Relaxed crystal structures

W3Al2GeSi3 (C2), relaxed in r2SCAN:
{"group": "C2", "cell": {"a": 4.72, "b": 8.193, "c": 6.591, "beta": 90.09}, "sites": [["W", "2a", 0, 0, 0], ["W", "4c", 0.2479, 0.2476, 0.673], ["Al", "4c", 0.2424, 0.4161, 0.3361], ["Ge", "2a", 0, 0.6596, 0], ["Si", "2a", 0, 0.3412, 0], ["Si", "4c", 0.2517, 0.0802, 0.3379]]}

WAlSi (P3212), relaxed in LDA:
{"group": "P3_212", "cell": {"a": 4.69, "c": 6.534}, "sites": [["W", "3a", 0.16, 0.84, "2/3"], ["Al", "3a", 0.4994, 0.5006, "2/3"], ["Si", "3a", 0.8257, 0.1743, "2/3"]]}

ScWSi (P-62m), relaxed in r2SCAN:
{"group": "P-62m", "cell": {"a": 6.927, "c": 3.627}, "sites": [["Sc", "3g", 0.6012, 0, 0.5], ["W", "3f", 0.2542, 0, 0], ["Si", "2c", "1/3", "2/3", 0], ["Si", "1b", 0, 0, 0.5]]}

ScWSi (P-62m), relaxed in LDA:
{"group": "P-62m", "cell": {"a": 6.867, "c": 3.515}, "sites": [["Sc", "3g", 0.603, 0, 0.5], ["W", "3f", 0.2582, 0, 0], ["Si", "2c", "1/3", "2/3", 0], ["Si", "1b", 0, 0, 0.5]]}

TiWSi (Pnma), relaxed in r2SCAN:
{"group": "Pnma", "cell": {"a": 6.705, "b": 3.369, "c": 8.057}, "sites": [["Ti", "4c", 0.0449, 0.25, 0.1676], ["W", "4c", 0.1356, 0.25, 0.5631], ["Si", "4c", 0.2491, 0.25, 0.8591]]}
